Relaxed structures: amorphous Co60B29Al11

A learned potential made each cell by melting and quenching, and DFT then relaxed it at 0 K.

A cell of the glass, with its volume free (11 Al, 29 B and 60 Co atoms), relaxed in r2SCAN:
100
Lattice="9.819 0 0 0 9.819 0 0 0 9.819" pbc="T T T"
B 4.398 3.354 0.375
Al 5.824 0.718 0.63
Co 5.62 5.367 0.664
B 4.741 7.411 0.778
Co 3.134 5.185 0.92
B 6.616 7.516 0.923
Co 2.591 7.648 0.967
Al 0.171 2.885 1.099
Co 7.867 4.213 1.065
Co 0.625 9.19 1.147
Co 3.653 1.468 1.399
Co 7.72 1.859 1.541
B 8.688 0.129 1.579
B 2.553 9.636 1.603
B 7.4 6.025 1.7
Co 0.103 5.425 1.758
Co 5.644 3.13 1.892
B 3.596 3.389 1.903
B 0.854 7.376 1.949
Co 8.604 7.62 1.908
B 3.896 6.687 2.162
Co 4.373 8.896 2.205
Co 6.946 9.265 2.399
Co 1.828 3.856 2.516
Co 5.836 6.902 2.616
B 6.342 4.878 2.71
Co 1.379 1.329 2.757
B 7.433 3.437 2.918
Co 2.173 6.192 3.015
Co 4.334 4.921 3.113
B 3.242 0.515 3.162
Co 5.472 1.152 3.174
Co 1.985 8.688 3.379
Co 9.39 3.225 3.46
Co 8.159 5.334 3.463
Co 9.456 9.517 3.502
Co 3.547 2.447 3.809
Co 0.104 7.002 3.783
B 5.694 8.357 3.84
Al 7.736 1.469 3.89
B 0.576 4.979 3.906
B 1.425 2.94 4.23
Co 7.691 7.867 4.226
Co 5.9 3.444 4.359
Al 4.01 6.972 4.471
B 6.505 9.636 4.605
Co 4.315 9.584 4.66
Co 2.686 4.554 4.836
Co 6.309 5.867 4.935
Co 2.189 0.718 5.177
B 1.383 6.141 5.154
Al 9.796 1.664 5.397
B 4.622 4.701 5.429
Al 7.987 3.775 5.584
Co 6.1 1.45 5.702
Al 0.54 8.488 5.654
B 2.167 2.847 5.781
Co 0.485 4.157 5.843
Co 9.001 6.132 5.782
Co 5.843 8.251 6.048
Co 8.062 9.744 5.961
B 7.804 7.787 6.11
Co 4.144 2.804 6.189
B 2.824 6.02 6.231
Co 3.111 8.065 6.384
Co 4.208 0.378 6.937
Co 6.057 4.013 6.866
Co 4.771 6.179 6.868
B 2.209 9.711 6.991
Co 7.152 6.287 7.199
Co 1.162 6.535 7.203
Co 2.411 4.339 7.311
Co 0.365 0.417 7.378
Co 2.364 1.852 7.448
Co 7.79 1.912 7.587
B 5.741 2.048 7.582
Co 8.929 7.977 7.657
B 4.609 8.31 7.659
Al 0.283 2.746 8.018
B 9.191 6.056 7.951
B 8.327 0.059 8.059
Co 8.265 4.322 8.116
Co 6.249 9.799 8.058
Co 4.287 4.281 8.499
B 6.138 5.235 8.534
Co 1.753 8.479 8.532
Al 3.289 6.594 8.67
Co 4.236 1.786 8.825
Co 5.808 7.387 8.894
B 9.756 9.116 9.055
Al 0.899 4.975 9.181
Co 6.287 3.205 9.263
B 8.206 2.75 9.454
Co 7.898 6.285 9.55
Co 4.031 9.169 9.452
Al 1.81 0.891 9.596
Co 9.152 1.068 9.609
Co 0.27 7.139 9.726
Co 2.365 3.178 9.763
Co 7.778 8.86 9.797

A cell of the glass, with its volume free (11 Al, 29 B and 60 Co atoms), relaxed in r2SCAN:
100
Lattice="9.806 0 0 0 9.806 0 0 0 9.806" pbc="T T T"
Al 9.675 1.527 0.166
B 3.028 2.825 0.215
B 0.186 4.04 0.545
Co 2.699 4.835 0.485
Al 7 1.986 0.61
Al 9.188 8.011 0.648
B 2.823 9.043 0.829
Co 6.264 4.225 0.908
B 5.932 6.277 0.883
Al 5.346 9.632 0.941
B 4.474 5.309 1.199
Co 4.249 7.445 1.19
Al 8.372 5.594 1.28
Co 8.127 0.186 1.519
Co 1.786 7.3 1.53
Co 3.328 1.224 1.636
Co 1.462 2.827 1.598
Co 6.88 7.918 1.598
Co 1.026 9.599 1.697
B 5.134 1.881 1.884
Co 8.658 3.258 1.925
Co 0.909 5.146 2.014
Co 3.958 3.546 2.136
Co 5.696 5.668 2.772
Co 3.301 5.867 2.859
Co 3.126 9.224 2.935
Co 9.661 1.27 2.998
B 7.441 4.559 2.969
Co 6.064 0.371 3.126
B 7.698 1.44 3.141
Co 6.285 2.948 3.078
Co 0.118 7.457 3.25
Al 5.09 8.004 3.296
B 0.336 3.17 3.398
Co 2.002 1.551 3.646
Al 7.497 6.888 3.61
B 1.512 6.055 3.673
B 1.163 9.287 3.694
Co 9.28 5.05 3.829
Co 2.049 3.995 3.905
Co 8.332 9.24 3.897
Co 4.315 1.792 3.962
Co 8.305 2.905 4.351
Co 4.413 4.102 4.491
Co 2.468 7.704 4.598
Co 6.88 4.9 4.87
B 2.897 5.636 4.888
B 5.049 0.221 4.964
Co 4.773 6.538 4.97
B 0.243 8.396 5.004
B 6.137 3.077 5.151
Co 0.525 0.609 5.265
Co 6.912 1.189 5.349
B 2.868 2.447 5.281
Co 6.397 8.569 5.326
Co 3.095 0.247 5.593
Co 0.515 3.006 5.631
Co 0.895 6.111 5.56
Co 8.572 7.081 5.573
B 4.363 8.437 5.56
B 8.787 4.895 5.747
B 6.532 6.644 5.872
B 8.819 1.632 6.266
Co 2.521 4.157 6.33
Co 4.758 2.371 6.425
Co 8.502 9.358 6.517
Co 7.721 3.275 6.592
Al 5.094 4.945 6.647
Co 1.291 8.415 6.678
Co 3.046 6.47 6.788
B 3.408 8.505 7.034
B 7.318 7.699 7.107
Al 5.578 0.264 7.329
Co 2.633 1.955 7.279
Co 7.442 5.558 7.269
Co 0.074 4.788 7.395
Co 5.291 7.549 7.367
Co 0.535 0.903 7.643
B 1.189 6.63 7.623
B 9.413 2.713 7.669
B 2.461 9.805 7.676
Co 9.144 7.447 8.014
Co 7.851 1.305 8.19
B 2.06 5.122 8.158
Co 3.703 3.785 8.345
Al 6.161 3.399 8.38
B 9.13 9.409 8.547
Co 1.279 3.263 8.827
B 8.753 5.594 8.795
Co 7.134 8.932 8.895
Co 3.937 9.038 8.933
Co 4.927 5.659 9.027
Al 2.934 6.967 9.096
Co 1.241 8.691 9.103
Co 8.442 3.684 9.158
Co 7.198 6.638 9.279
Co 4.719 1.783 9.407
Co 2.253 1.012 9.471
Co 0.706 6.008 9.521
B 5.474 7.7 9.46

A cell of the glass, with its volume free (11 Al, 29 B and 60 Co atoms), relaxed in r2SCAN:
100
Lattice="9.8091 0 0 0 9.8091 0 0 0 9.8091" pbc="T T T"
Co 9.406 4.781 0.023
Co 0.71 1.69 0.065
B 7.501 4.675 0.226
Co 0.328 7.235 0.177
B 6.072 7.603 0.153
Co 7.21 9.316 0.243
Al 4.125 3.068 0.386
B 4.087 5.372 0.607
Al 1.377 9.263 0.629
B 8.855 0.765 0.712
Co 1.853 3.693 0.821
Co 8.143 2.763 0.923
Co 4.782 9.072 0.963
Co 5.9 1.547 1.073
Co 7.654 6.613 1.233
B 0.083 3.375 1.519
Co 5.976 4.22 1.463
B 2.206 1.6 1.554
B 3.993 1.208 1.831
Co 5.278 6.643 1.817
Al 2.884 7.042 1.785
Al 8.774 8.582 1.94
Al 0.555 5.725 1.967
B 6.359 9.364 2.038
Co 8.155 4.702 2.437
Co 0.504 0.829 2.507
Co 3.669 4.749 2.455
Co 2.923 9.414 2.49
Co 7.723 0.869 2.577
B 6.96 2.87 2.684
Co 0.998 7.957 2.788
B 4.587 8.258 2.932
Co 4.876 2.736 2.969
Al 1.635 3.447 3.11
B 6.921 6.117 3.176
Co 9.067 2.853 3.397
Co 5.13 0.378 3.474
Co 6.697 8.065 3.466
Co 2.862 1.595 3.572
Co 5.918 4.588 3.879
B 9.786 4.789 3.873
Co 8.848 6.67 3.921
B 2.771 7.904 3.919
Co 4.382 6.498 4.01
B 1.459 9.506 3.96
Co 1.846 5.809 4.068
B 8.571 1.231 4.39
Co 9.227 9.198 4.377
Co 6.691 2.381 4.746
Co 3.502 3.855 4.701
Co 0.772 1.443 4.826
B 4.441 2.01 4.81
Co 6.97 0.061 4.997
Co 8.206 4.5 5.087
Co 3.096 9.647 5.113
Al 0.907 7.634 5.286
B 7.812 8.057 5.314
Co 1.008 3.729 5.402
Co 6.647 6.352 5.36
Al 5.262 8.316 5.432
B 8.999 2.652 5.494
B 0.188 5.553 5.481
B 6.266 4.233 5.826
Co 3.122 7.443 5.901
Co 2.749 1.947 6.139
Co 4.535 5.389 6.111
Co 5.019 0.763 6.191
Co 8.659 0.8 6.382
Co 8.751 6.726 6.5
B 9.131 8.692 6.629
Co 1.179 9.672 6.566
B 2.971 3.924 6.652
Co 1.864 5.578 6.772
Co 4.945 3.022 6.884
Co 7.568 2.999 6.924
B 6.755 1.211 6.965
Co 9.474 4.542 7.333
Al 0.347 2.185 7.446
Co 7.045 5.234 7.43
Co 7.074 8.993 7.406
B 3.451 6.639 7.649
Co 5.444 7.129 7.55
Co 3.689 9.106 7.689
B 3.709 1.345 7.823
Al 1.576 7.901 8.035
B 1.943 0.77 8.225
Co 2.451 2.948 8.346
B 9.751 6.213 8.344
Co 3.969 4.822 8.409
Co 5.512 0.919 8.596
Co 9.372 9.387 8.607
Co 7.921 1.404 8.733
B 8.337 3.479 8.737
Co 7.975 7.175 8.779
B 5.367 8.76 8.816
Co 6.269 3.333 8.975
Al 1.915 5.559 9.256
Co 5.918 5.711 9.417
Co 3.944 7.191 9.464
Co 3.202 0.904 9.773

A cell of the glass, with its volume free (11 Al, 29 B and 60 Co atoms), relaxed in r2SCAN:
100
Lattice="9.8286 0 0 0 9.8286 0 0 0 9.8286" pbc="T T T"
B 0.708 3.945 0.111
Co 4.506 4.336 0.119
Co 4.977 8.124 0.103
B 2.08 0.547 0.518
Co 8.36 0.851 0.703
B 4.775 0.232 0.884
Co 7.638 8.437 0.929
Co 3.512 1.837 0.983
Co 0.841 2.014 1.119
Co 6.067 6.084 1.054
B 8.128 6.512 1.145
Co 0.522 9.179 1.143
B 1.242 6.96 1.317
B 6.342 3.885 1.413
Co 6.153 1.522 1.639
Co 3.472 6.767 1.571
Co 8.316 2.98 1.671
Al 2.506 3.978 1.673
Co 0.316 4.992 1.776
Co 3.004 9.293 1.89
B 4.552 5.126 2.001
Co 5.205 8.857 2.448
B 8.916 9.223 2.405
Co 4.7 3.229 2.511
Co 7.896 5.177 2.503
Co 9.339 7.271 2.479
B 4.336 0.979 2.64
B 0.418 3.077 2.747
B 4.976 6.746 2.844
Co 7.31 0.064 3.046
Co 6.953 7.356 3.025
Co 9.555 1.231 3.118
B 6.706 3.152 3.17
Co 1.653 6.597 3.243
Co 5.916 5.091 3.507
Al 1.111 8.974 3.585
Co 3.493 5.09 3.753
B 9.508 5.666 3.825
Al 2.879 2.433 3.906
Co 1.302 4.373 3.904
Co 8.69 3.632 3.985
B 8.398 8.346 4.008
Co 3.62 7.581 4.188
Co 5.35 1.654 4.273
Co 3.447 0.065 4.352
B 0.538 2.68 4.538
B 4.846 3.671 4.489
B 5.61 6.846 4.544
Al 7.634 1.647 4.719
Al 6.013 9.094 4.754
Co 7.654 6.072 4.942
Co 9.773 7.312 5.048
Co 1.284 0.971 5.056
Co 6.655 3.717 5.374
Co 8.88 9.668 5.443
Al 2.103 5.963 5.619
Co 9.658 4.85 5.753
Co 4.736 5.413 5.775
Co 1.983 8.568 5.881
Co 9.335 2.32 6.239
Co 4.246 2.779 6.189
Co 1.885 3.271 6.165
B 8.11 8.01 6.232
Co 6.194 7.465 6.421
B 6.586 5.435 6.556
Co 4.933 0.116 6.669
B 0.435 0.457 6.777
Al 2.731 0.986 6.917
B 0.257 6.407 6.896
Al 3.876 7.598 6.926
B 6.945 9.434 6.858
Co 6.519 1.786 6.963
Co 9.792 8.347 7.433
Al 8.027 3.808 7.491
Co 8.203 6.216 7.474
B 0.868 2.074 7.589
Co 5.685 4.018 7.648
Al 3.311 4.739 7.79
Co 1.872 6.809 7.838
B 2.03 8.782 7.847
Co 8.413 0.663 7.933
Co 0.565 4.627 7.945
B 5.529 8.607 8.042
Co 5.527 6.277 8.406
Co 7.484 8.23 8.399
Al 4.634 2.133 8.634
Co 0.982 0.402 8.762
Co 3.567 0.011 8.988
Co 2.181 2.803 8.958
Co 9.396 2.563 9.054
Co 6.209 0.345 9.176
B 3.7 6.522 9.309
B 9.136 9.089 9.284
B 6.451 4.718 9.412
B 7.41 6.468 9.36
Co 6.906 2.741 9.487
Co 9.595 7.044 9.629
Co 8.461 4.779 9.803
Co 1.974 5.54 9.778
Co 2.239 8.054 9.765
